Relaxed structures: amorphous Ga20Ge18S62

A learned potential made each cell by melting and quenching, and DFT then relaxed it at 0 K.

A cell of the glass, with its volume free (Ga20Ge18S62), relaxed in r2SCAN+rVV10:
100
Lattice="13.4769 0 0 0 13.4769 0 0 0 13.4769" pbc="T T T"
Ge 1.014 4.12 0.069
Ga 9.201 6.918 0.569
Ge 6.779 3.118 0.691
S 12.392 3.7 0.686
S 8.225 8.904 0.795
S 11.422 10.474 0.808
S 5.419 12.29 0.86
S 1.138 12.105 1.008
S 4.46 2.385 1.184
S 6.215 6.083 1.263
S 2.324 5.298 1.361
Ga 11.793 5.657 1.694
Ga 9.317 13.235 1.699
S 11.457 0.524 1.888
Ge 12.517 12.073 1.896
Ge 9.692 9.895 2.141
Ga 5.639 0.632 2.172
S 7.769 1.496 2.284
S 9.514 5.444 2.339
Ga 3.206 3.694 2.671
S 8.7 11.595 3.134
S 3.589 7.82 3.172
Ge 5.438 6.649 3.293
S 13.125 6.196 3.442
S 10.62 8.701 3.746
S 1.463 2.686 3.851
S 11.194 3.352 4.039
S 3.383 11.251 4.021
S 12.767 11.328 4.004
Ga 9.352 6.898 4.101
S 4.665 0.992 4.22
S 4.659 4.659 4.221
Ge 13.298 4.183 4.313
S 7.101 7.75 4.343
Ga 3.408 9.097 5.013
Ga 1.274 11.544 5.003
Ga 5.701 2.783 5.27
S 9.482 0.362 5.434
S 7.792 3.434 5.552
Ge 10.87 2.001 5.736
Ga 4.002 12.767 5.675
S 13.118 8.426 5.892
S 12.701 0.791 5.993
S 9.656 6.22 6.216
S 1.375 9.499 6.18
Ge 11.093 12.346 6.324
S 2.752 6.405 6.441
S 13.204 4.313 6.559
S 1.965 12.984 6.638
Ga 7.751 7.349 6.681
S 4.8 9.333 6.778
Ge 1.062 2.027 6.916
S 4.559 2.699 7.207
S 5.599 12.456 7.218
Ga 8.055 3.081 7.729
S 6.087 6.138 7.711
Ge 4.302 7.403 7.674
S 10.422 3.15 7.764
Ga 1.066 5.749 7.767
S 8.23 9.295 7.751
Ge 12.373 8.645 8.044
Ge 5.359 0.928 8.225
S 13.269 10.588 8.648
S 7.613 0.977 8.706
S 10.516 13.022 8.762
Ge 10.021 8.665 8.9
S 2.373 4.203 9.065
S 13.188 6.872 9.155
Ge 11.121 1.6 9.317
S 13.354 1.798 9.286
S 9.892 6.502 9.642
S 7.167 4.046 9.668
S 3.087 7.752 9.701
S 3.931 1.027 9.93
Ga 11.695 11.377 10.051
Ga 0.943 3.332 10.644
Ga 8.017 2.169 10.691
Ga 2.9 5.704 10.715
Ga 7.917 6.043 10.662
S 10.089 9.946 10.706
Ga 4.407 12.539 10.798
S 2.53 11.325 10.957
S 6.394 11.625 10.963
S 10.232 2.207 11.235
S 6.682 7.8 11.304
Ga 2.716 9.115 11.601
S 0.739 5.485 11.724
S 12.584 12.652 11.693
Ge 11.088 5.4 11.758
S 4.564 4.983 11.997
S 0.516 9.127 12.204
S 6.478 1.556 12.251
S 1.658 2.27 12.485
Ge 0.636 11.319 12.46
S 8.782 5.117 12.601
Ge 5.281 6.936 12.793
Ge 6.923 12.814 12.785
S 9.05 12.564 13.007
S 11.45 7.155 13.428
S 3.934 8.561 13.389

A cell of the glass, with its volume free (Ga20Ge18S62), relaxed in r2SCAN+rVV10:
100
Lattice="13.6347 0 0 0 13.6347 0 0 0 13.6347" pbc="T T T"
S 13.305 8.69 0.024
S 5.839 2.264 0.249
S 11.472 11.585 0.43
S 9.617 1.918 0.644
S 13.348 2.146 0.579
Ga 4.155 7.859 0.641
Ge 6.278 0.078 0.7
S 4.177 12.89 1.096
S 8.38 10.902 1.159
Ga 9.255 4.093 1.309
Ge 13.615 10.824 1.25
Ge 10.095 7.416 1.379
S 2.877 9.752 1.368
Ga 6.665 5.665 1.605
Ge 7.003 9.299 1.636
S 11.003 5.414 1.694
S 4.531 6.089 1.974
Ga 10.338 10.713 2.284
S 8.018 7.414 2.468
Ga 6.275 2.304 2.576
Ga 4.29 11.156 2.616
S 7.135 0.212 2.732
S 11.203 8.678 2.772
S 4.056 2.549 3.111
S 0.529 3.639 3.15
S 7.625 4.073 3.075
S 0.162 13.472 3.213
S 5.852 9.845 3.467
S 1.456 7.068 3.644
S 10.474 12.078 4.076
S 13.632 10.062 4.186
Ga 13.554 1.809 4.337
Ge 0.232 5.37 4.435
Ge 12.628 12.093 4.511
S 3.239 12.335 4.477
Ge 3.692 1.047 4.62
S 11.728 5.764 4.878
S 11.709 1.408 5.498
S 1.905 1.833 5.722
Ga 2.352 7.168 5.695
S 4.606 7.271 5.816
S 5.364 0.798 6.048
S 8.678 2.911 6.414
S 8.546 6.574 6.419
Ge 13.571 9.982 6.375
Ge 4.469 12.422 6.475
S 1.078 5.441 6.62
S 8.321 13.139 6.716
S 5.679 10.635 6.805
S 12.956 12.061 6.801
Ga 12.446 6.138 6.944
S 1.973 9.19 6.967
Ga 10.95 2.712 7.104
S 12.007 8.482 7.264
S 9.091 9.922 7.313
S 5.665 4.486 7.472
Ga 8.011 4.731 7.596
Ga 2.043 0.85 7.794
Ge 7.532 11.436 7.848
Ge 5.069 6.648 7.881
Ga 8.31 1.293 8.081
Ge 8.476 7.954 8.131
S 3.028 12.506 8.129
S 11.869 4.413 8.322
S 3.168 2.75 8.696
S 0.226 1.3 9.011
S 3.135 6.437 9.049
S 10.373 1.533 9.082
S 6.445 7.879 9.149
Ga 1.843 8.361 9.115
Ga 5.28 3.269 9.463
S 6.57 1.391 9.557
Ge 11.746 8.61 9.569
S 9.968 7.283 9.737
S 8.262 4.647 9.809
Ga 10.254 3.667 9.987
S 7.497 11.525 10.032
S 13.56 7.284 10.105
Ge 1.665 2.384 10.334
S 2.071 9.973 10.604
S 11.698 10.512 10.609
Ge 5.785 12.917 10.81
S 1.06 4.333 11.157
Ga 3.082 5.317 11.246
S 5.123 4.466 11.339
S 12.026 0.431 11.657
S 2.459 1.024 11.863
Ga 1.06 8.459 11.927
S 11.16 4.11 11.971
Ge 7.833 2.654 12.563
S 7.397 13.065 12.577
Ga 0.407 0.535 12.761
S 2.553 6.919 12.825
Ga 11.39 9.689 12.757
S 9.798 8.08 12.927
Ge 11.545 2.144 12.953
Ge 3.36 11.249 13.042
S 1.053 11.956 13.149
S 7.851 5.035 13.365
S 5.969 8.848 13.362

A cell of the glass, with its volume free (Ga20Ge18S62), relaxed in r2SCAN+rVV10:
100
Lattice="13.351 0 0 0 13.351 0 0 0 13.351" pbc="T T T"
S 10.89 6.583 0.279
Ga 9.471 4.8 0.72
S 6.445 8.344 0.739
S 7.199 4.936 0.762
S 8.863 1.182 0.906
S 13.103 12.868 1.219
S 5.441 1.449 1.284
Ga 5.272 10.335 1.295
Ge 12.671 10.65 1.283
Ge 3.143 0.246 1.368
S 4.066 4.689 1.565
Ga 4.614 7.159 1.698
S 10.54 9.967 1.719
S 7.194 11.362 1.916
Ge 7.182 0.188 1.999
S 0.661 3.044 2.206
Ge 10.638 7.756 2.195
S 10.402 3.809 2.488
S 3.688 9.214 2.523
Ga 5.486 3.291 2.752
Ga 2.467 3.929 3.065
S 8.711 7.229 3.148
S 0.437 10.069 3.115
S 12.361 6.822 3.304
Ga 9.133 5.071 3.771
S 5.547 6.701 3.867
S 4.117 12.178 3.979
S 7.503 0.187 4.328
S 0.883 0.538 4.379
S 3.927 2.721 4.438
S 7.102 3.934 4.358
S 2.006 5.775 4.44
Ga 5.019 8.91 4.401
S 11.181 12.419 4.375
Ga 3.045 0.587 4.841
S 6.969 9.828 4.844
Ge 12.41 10.569 4.831
Ga 5.986 11.802 5.149
S 12.731 3.602 5.211
Ge 11.649 7.159 5.367
Ga 3.963 6.454 5.521
S 10.733 9.161 5.498
Ga 7.521 2.08 5.662
S 9.877 1.998 5.791
S 3.313 8.624 5.913
S 9.916 5.624 5.992
Ge 0.776 5.017 6.189
Ga 0.707 12.906 6.378
Ge 10.796 13.221 6.427
S 0.518 10.65 6.456
Ge 11.105 3.737 6.694
S 13.167 6.884 6.962
S 2.716 0.472 7.207
S 5.005 5.44 7.218
S 9.032 12.114 7.211
S 5.639 11.4 7.427
S 6.291 1.559 7.486
S 1.818 3.841 7.693
S 12.394 0.329 7.782
Ge 4.476 9.065 8.081
S 8.269 8.992 8.184
Ge 3.809 12.236 8.37
S 8.163 4.248 8.52
Ge 3.321 5.243 8.638
S 11.804 3.577 8.748
S 2.68 10.434 8.857
Ge 9.518 10.677 8.862
Ge 7.549 2.246 9.195
S 2.402 7.116 9.39
S 11.696 10.039 9.365
S 10.383 6.718 9.693
Ga 10.036 4.492 9.788
S 9.21 1.009 9.999
Ga 8.386 7.771 10.085
S 4.334 0.071 10.152
S 3.787 4.201 10.524
S 5.73 9.729 10.589
S 6.599 6.409 10.666
S 0.578 12.593 10.75
S 6.38 2.47 11.218
Ge 8.93 11.13 11.189
Ge 12.331 11.153 11.223
Ga 2.546 5.906 11.403
Ga 5.077 11.723 11.386
Ge 11.307 7.949 11.592
S 9.503 3.814 11.922
Ga 7.281 4.525 11.91
Ga 5.512 8.013 12.021
S 9.011 8.988 11.981
Ga 8.161 1.136 12.054
S 7.261 12.298 12.097
S 10.622 12.156 12.248
S 12.386 2.227 12.349
S 0.663 5.435 12.482
Ge 0.316 0.483 12.581
S 2.338 1.512 12.736
S 0.042 9.74 12.71
S 3.498 7.45 12.848
Ga 0.787 3.372 13.329
S 3.867 11.626 13.347

A cell of the glass, with its volume free (Ga20Ge18S62), relaxed in r2SCAN+rVV10:
100
Lattice="13.5956 0 0 0 13.5956 0 0 0 13.5956" pbc="T T T"
S 10.387 6.343 0.138
S 4.294 6.964 0.099
Ga 0.681 9.491 0.228
S 10.606 12.348 0.186
S 3.614 13.161 0.195
Ge 10.614 8.551 0.307
S 7.175 4.611 0.795
S 0.098 0.281 0.878
Ge 0.613 2.434 1.147
S 8.786 9.265 1.313
S 12.325 9.372 1.545
S 9.168 1.855 1.588
Ge 9.208 11.443 1.7
S 5.661 1.892 1.835
S 0.262 5.914 1.847
S 7.108 12.138 1.809
Ga 3.674 0.791 2.126
Ga 3.573 7.697 2.074
Ge 9.137 4.209 2.199
S 1.882 9.302 2.219
S 12.376 2.809 2.411
Ga 7.447 0.633 2.582
S 2.288 2.587 2.662
Ge 5.686 4.142 2.719
Ga 0.091 7.925 2.9
S 5.592 8.399 2.977
Ge 12.422 4.891 3.095
S 10.322 11.957 3.563
S 3.024 6.325 3.86
S 3.355 13.233 4.003
S 7.699 3.714 4.052
Ga 1.638 1.022 4.338
S 13.375 13.32 4.472
S 9.374 6.959 4.602
Ge 4.586 7.591 4.757
Ge 5.151 10.82 4.83
S 7.562 0.483 4.88
Ga 11.52 6.259 5.043
S 12.982 7.949 4.986
Ga 8.653 12.054 5.069
S 7.513 10.037 5.188
S 4.795 2.739 5.439
Ge 8.032 5.45 5.438
S 10.729 1.979 5.541
S 0.737 2.725 5.729
Ge 12.736 1.121 6.036
S 3.973 9.189 6.114
S 6.05 6.371 6.17
Ga 5.738 0.874 6.376
S 4.816 12.404 6.767
Ga 4.817 4.437 6.926
S 12.056 5.164 6.944
S 12.242 10.469 6.986
Ge 10.54 3.58 7.118
S 2.604 5.193 7.124
S 8.48 4.392 7.326
Ga 7.92 10.227 7.395
S 8.963 12.322 7.381
Ga 1.794 3.106 7.763
Ga 0.069 11.869 7.799
S 13.199 0.438 8.101
S 3.187 1.456 8.298
Ga 10.66 11.098 8.453
S 6.607 0.937 8.628
S 9.529 9.041 8.608
S 2.051 11.306 8.7
S 0.643 7.776 8.777
S 6.215 9.989 8.837
S 10.6 2.302 8.923
Ga 5.649 12.327 8.923
S 5.667 4.31 8.968
Ga 1.784 5.811 9.243
Ge 4.912 2.312 9.448
S 0.357 3.904 9.398
Ge 1.964 9.301 9.508
S 10.966 5.849 10.204
Ga 7.96 9.309 10.319
S 11.293 12.298 10.262
Ge 10.705 3.662 10.66
S 4.541 12.284 10.823
S 1.345 0.6 10.939
S 3.184 5.509 10.916
S 3.55 9.045 10.945
S 7.5 7.308 11.317
Ga 0.403 2.618 11.398
S 4.517 2.501 11.588
S 8.641 3.973 11.576
S 8.006 11.161 11.571
Ge 9.335 6.172 11.72
S 11.048 9.188 11.832
Ge 10.17 11.28 11.876
Ga 5.184 0.41 12.081
S 11.829 2.548 12.156
Ge 2.761 7.258 12.15
S 0.806 11.146 12.318
S 7.397 0.643 12.406
S 0.639 7.58 12.597
Ge 1.474 13.185 12.872
S 1.469 3.635 13.139
Ga 7.725 2.562 13.448

A cell of the glass, with its volume free (Ga20Ge18S62), relaxed in r2SCAN+rVV10:
100
Lattice="13.6077 0 0 0 13.6077 0 0 0 13.6077" pbc="T T T"
S 3.989 3.934 0.313
S 1.253 6.431 0.627
S 10.548 3.438 0.695
S 13.606 9.801 0.836
S 5.012 7.164 1.008
S 3.55 0.605 1.137
S 7.007 1.714 1.06
Ga 8.357 3.708 1.176
Ga 3.22 5.807 1.467
Ga 4.922 2.432 1.693
Ga 7.108 6.37 1.663
Ga 10.233 8.466 1.867
S 3.004 10.748 1.95
S 9.762 13.487 2.178
S 13.515 3.771 2.32
S 6.426 11.963 2.302
S 8.012 8.387 2.354
Ge 4.267 12.482 2.358
Ge 7.682 0.191 2.705
Ge 11.314 3.985 2.664
S 11.506 6.489 2.723
S 11.153 10.288 2.72
S 7.773 4.765 3.033
S 13.239 0.512 3.5
S 2.579 5.859 3.751
Ga 11.037 0.729 3.868
S 5.104 3.033 3.941
Ge 0.705 4.518 4.222
S 10.478 2.959 4.423
S 3.582 13.461 4.365
Ga 8.062 8.032 4.666
S 7.552 0.635 4.848
Ga 10.359 10.589 4.77
S 0.841 10.987 4.823
Ge 11.574 6.861 4.909
S 5.999 7.113 4.878
Ga 3.512 4.218 5.102
Ga 5.41 1.128 5.213
S 4.34 9.863 5.366
Ga 13.214 12.912 5.362
S 1.674 3.003 5.488
Ga 2.941 11.593 5.518
S 9.506 6.324 5.558
S 8.393 10.006 5.619
S 10.926 12.661 5.696
S 13.076 5.5 5.805
S 11.778 8.837 5.946
S 7.328 3.949 6.201
Ga 0.264 9.556 6.531
Ge 6.376 5.863 6.635
S 4.183 5.227 7.083
S 0.57 0.343 7.187
S 1.723 7.97 7.154
Ge 3.438 9.317 7.313
S 4.937 1.28 7.459
S 6.505 11.907 7.452
S 8.647 1.358 7.8
S 2.994 11.602 7.869
Ge 9.684 6.863 7.98
Ga 7.959 3.58 8.33
S 7.379 6.989 8.262
S 10.044 4.512 8.413
S 13.04 10.602 8.379
Ge 6.773 0.257 8.485
Ge 0.864 12.203 8.459
Ga 4.517 3.424 8.564
S 4.734 8.679 8.929
Ga 6.348 10.22 8.909
S 2.495 2.664 9.157
S 13.278 4.952 9.174
S 11.847 1.936 9.451
Ga 9.822 0.993 9.801
S 6.293 3.804 9.845
S 9.875 12.384 9.802
Ge 1.28 4.069 10.383
Ge 11.447 4.202 10.428
S 1.233 13.352 10.518
S 7.662 9.846 10.627
Ge 6.883 0.398 10.937
S 2.749 5.689 10.923
Ga 12.955 1.201 11.306
S 13.242 7.499 11.318
S 11.96 10.501 11.267
S 4.893 1.251 11.44
S 8.539 1.763 11.499
Ge 7.218 11.702 11.803
Ge 10.601 12.134 11.895
S 2.957 8.958 12.021
S 0.528 2.933 12.176
Ge 1.637 7.171 12.188
S 1.816 12.587 12.381
Ge 5.405 5.638 12.632
Ga 4.107 13.163 12.613
S 5.234 11.235 12.724
Ge 12.387 8.964 12.793
S 11.747 0.173 12.883
S 7.721 5.356 13.235
S 10.489 7.964 13.335
S 8.888 11.656 13.291
Ga 1.94 10.295 13.48

A cell of the glass, with its volume free (Ga20Ge18S62), relaxed in r2SCAN+rVV10:
100
Lattice="13.5445 0 0 0 13.5445 0 0 0 13.5445" pbc="T T T"
Ge 0.459 1.289 0.223
S 4.049 13.182 0.187
S 9.048 7.968 0.574
Ge 10.723 9.465 0.593
Ge 7.847 0.145 0.74
S 12.654 3.095 0.732
Ga 0.925 9.294 0.689
Ga 10.286 2.63 0.93
S 3.315 3.939 0.861
S 6.462 1.828 1.343
S 9.927 0.467 1.369
S 7.066 5.156 1.358
Ga 4.864 5.601 1.442
S 7.301 11.864 1.824
S 0.776 11.195 1.895
Ga 5.094 11.951 1.932
S 4.25 9.906 2.066
S 1.518 0.959 2.153
S 0.548 7.845 2.401
Ga 2.343 2.992 2.695
S 11.028 9.905 2.721
S 10.273 3.892 2.928
Ga 12.48 3.053 3.082
Ge 13.261 9.754 3.193
S 4.064 6.336 3.439
S 4.51 2.774 3.621
S 0.797 4.422 3.679
S 4.012 12.789 3.92
S 7.928 1.167 4.043
S 12.07 1.218 4.253
Ga 9.977 2.015 4.335
Ge 4.743 4.79 4.829
Ge 4.234 1.155 5.149
S 6.914 4.832 5.132
S 3.396 9.085 5.065
S 6.531 11.275 5.145
S 9.317 8.91 5.22
S 13.193 10.155 5.371
S 2.102 1.419 5.501
Ga 4.168 11.069 5.568
S 10.574 5.916 5.719
Ga 7.448 13.355 5.69
Ga 1.378 4.855 5.892
Ga 1.461 9.044 6.151
Ge 8.188 10.334 6.388
S 3.51 4.563 6.644
S 9.558 2.581 6.655
Ga 7.266 3.287 6.72
S 0.663 6.847 6.694
S 5.848 1.233 6.808
S 9.26 12.361 6.753
Ge 10.384 7.861 7.085
Ge 10.822 4.393 7.244
Ga 1.785 0.026 7.261
S 13.05 3.719 7.363
S 13.087 13.42 7.366
S 3.574 12.181 7.459
S 7.989 7.27 7.842
S 5.095 9.078 8.1
Ge 7.216 9.421 8.423
S 1.547 9.539 8.404
Ge 13.324 1.738 8.522
S 2.047 1.804 8.821
S 6.757 3.914 8.828
Ga 1.451 7.28 8.938
Ge 9.18 13.015 9.129
S 10.328 4.896 9.346
Ge 8.17 5.531 9.324
Ge 3.572 10.496 9.33
S 12.947 6.994 9.818
S 11.143 11.792 9.757
S 3.251 6.44 9.907
S 7.793 11.127 9.88
S 4.609 0.022 10.31
S 12.128 1.795 10.333
S 10.107 8.407 10.489
S 1.085 12.18 10.464
Ga 2.385 0.382 10.692
Ga 12.66 13.175 10.954
Ga 9.753 10.512 11.107
S 7.579 6.114 11.388
S 5.524 3.229 11.896
Ge 12.888 6.866 12
Ga 2.694 6.98 12.003
Ge 9.469 7.086 12.133
S 5.782 10.345 12.067
Ge 5.477 12.54 12.071
S 7.496 13.539 12.073
S 2.005 2.04 12.249
S 2.281 9.3 12.39
S 9.113 3.195 12.636
S 11.128 5.634 12.551
S 12.556 9.077 12.793
S 1.008 5.89 13.04
S 4.695 7.036 13.182
S 9.929 11.282 13.168
S 12.678 13.186 13.243
Ga 4.265 2.053 13.363
Ge 7.086 3.478 13.458
Ga 4.341 9.335 13.486
